Relaxed structures: Fm-3m ThO2(110) on I-42d CuInSe2(110)

2 cells of ThO2(110) on 1 of CuInSe2(110), with [1-12] along [1-11]; the film is strained by +3.9% and +3.5% in the plane and −3.5% along its normal. The learned potential PET-MAD placed the film on the substrate, for up to three pairs of terminations. DFT then relaxed up to 6 Å on each side of the interface, with the rest of the substrate held and the rest of the film rigid, and the same atoms of each slab alone.

The interface (11 Cu, 11 In, 40 O, 22 Se and 20 Th atoms), relaxed in r2SCAN+rVV10:
104
Lattice="7.1032 0 0 -2.3901 6.689 0 0 0 53.76" pbc="T T F"
Se 2.552 0.927 6.978
Se 4.715 4.078 7.145
In -1.908 6.515 7.849
Cu 2.667 3.074 7.866
Cu 3.309 0.126 9.087
Se 1.193 4.343 9.19
In 5.916 3.265 9.292
Se 5.732 0.689 9.422
Se 2.285 0.762 11.191
In 2.359 3.377 11.314
Cu 4.705 6.684 11.298
Se 4.801 4.273 11.448
Se 5.988 0.937 13.239
In 3.552 0 13.362
Cu -1.195 3.345 13.362
Se 1.099 4.08 13.486
Se 4.65 4.08 15.285
In 0 0 15.408
Cu 2.357 3.345 15.408
Se 2.436 0.937 15.532
Se 1.241 4.282 17.33
Cu 3.552 0 17.454
In -1.195 3.345 17.454
Se 5.845 0.735 17.577
Se 2.294 0.735 19.376
Cu 0 0 19.5
In 2.357 3.345 19.5
Se 4.793 4.282 19.623
Se 5.988 0.937 21.422
In 3.552 0 21.545
Cu -1.195 3.345 21.545
Se 1.099 4.08 21.669
Se 4.612 4.115 23.402
In 7.08 0.029 23.626
Cu 2.328 3.353 23.628
Se 2.42 0.937 23.698
In -1.123 3.401 25.473
Se 1.317 4.235 25.626
Cu 1.086 6.627 25.616
Se 5.729 0.815 25.764
Se 2.147 0.607 27.493
Se 4.758 4.452 27.533
In 2.617 3.059 27.716
Cu 6.855 0.233 27.763
O 1.704 3.777 29.474
O 6.362 0.476 29.659
O 4.162 2.049 29.799
Th -0.76 2.967 29.784
Th 1.614 6.357 29.758
O -0.44 5.262 30.028
O 0.463 2.175 31.543
Th 2.854 2.958 31.52
O 2.781 5.47 31.54
Th -1.881 6.289 31.5
O 2.828 0.524 31.588
O 5.135 3.796 31.603
O 6.401 0.456 33.465
O 4.043 2.115 33.497
Th -0.715 2.967 33.511
O 1.649 3.802 33.489
O -0.704 5.463 33.478
Th 1.641 6.311 33.503
O 2.828 0.47 35.399
O 0.487 2.12 35.402
Th 2.835 2.966 35.398
O 5.185 3.814 35.399
O 2.843 5.465 35.402
Th -1.911 6.311 35.398
O 6.38 0.47 37.306
O 4.038 2.12 37.309
Th -0.716 2.966 37.305
O 1.633 3.814 37.306
O -0.708 5.465 37.309
Th 1.64 6.311 37.305
O 2.828 0.47 39.214
O 0.487 2.12 39.217
Th 2.835 2.966 39.213
O 5.185 3.814 39.214
O 2.843 5.465 39.217
Th -1.911 6.311 39.213
O 6.38 0.47 41.121
O 4.038 2.12 41.124
Th -0.716 2.966 41.12
O 1.633 3.814 41.121
O -0.708 5.465 41.124
Th 1.64 6.311 41.12
O 2.832 0.469 43.015
O 0.492 2.116 43.013
Th 2.839 2.969 42.979
O 5.189 3.814 43.015
O 2.848 5.46 43.013
Th -1.908 6.313 42.979
O 6.397 0.457 44.937
O 4.018 2.136 44.934
O 1.651 3.801 44.937
O -0.728 5.481 44.934
Th -0.714 2.966 45.094
Th 1.642 6.31 45.094
Th 2.835 2.962 46.652
Th -1.912 6.307 46.652
O 2.748 0.536 46.765
O 0.573 2.062 46.768
O 5.104 3.881 46.765
O 2.929 5.407 46.768

The strained slab of Fm-3m ThO2(110) alone (40 O and 20 Th atoms), relaxed in r2SCAN+rVV10:
60
Lattice="7.1032 0 0 -2.3901 6.689 0 0 0 30.24" pbc="T T F"
O 6.265 0.547 6.593
O 4.092 2.077 6.593
O 1.518 3.891 6.593
O -0.655 5.422 6.593
Th -0.748 2.982 6.698
Th 1.609 6.327 6.698
Th 2.805 2.984 8.31
Th -1.942 6.328 8.31
O 2.817 0.473 8.423
O 0.436 2.151 8.423
O 5.173 3.817 8.423
O 2.792 5.495 8.423
O 6.352 0.485 10.344
O 4.003 2.139 10.343
O 1.605 3.829 10.344
O -0.743 5.484 10.343
Th -0.747 2.984 10.39
Th 1.609 6.329 10.39
O 2.796 0.487 12.259
O 0.455 2.138 12.262
Th 2.804 2.984 12.258
O 5.153 3.832 12.259
O 2.812 5.483 12.262
Th -1.943 6.328 12.258
O 6.348 0.487 14.166
O 4.006 2.138 14.169
Th -0.748 2.984 14.165
O 1.601 3.832 14.166
O -0.74 5.483 14.169
Th 1.608 6.328 14.165
O 2.796 0.487 16.074
O 0.455 2.138 16.076
Th 2.804 2.984 16.073
O 5.153 3.832 16.074
O 2.812 5.483 16.076
Th -1.943 6.328 16.073
O 6.348 0.487 17.981
O 4.006 2.138 17.984
Th -0.748 2.984 17.98
O 1.601 3.832 17.981
O -0.74 5.483 17.984
Th 1.608 6.328 17.98
Th 2.807 2.986 19.839
Th -1.94 6.331 19.839
O 2.8 0.487 19.875
O 0.46 2.133 19.873
O 5.157 3.832 19.875
O 2.817 5.478 19.873
O 6.365 0.475 21.797
O 3.986 2.154 21.794
O 1.619 3.819 21.797
O -0.76 5.498 21.794
Th -0.746 2.983 21.954
Th 1.61 6.328 21.954
Th 2.803 2.98 23.512
Th -1.943 6.324 23.512
O 2.716 0.554 23.625
O 0.541 2.08 23.628
O 5.072 3.898 23.625
O 2.897 5.424 23.628
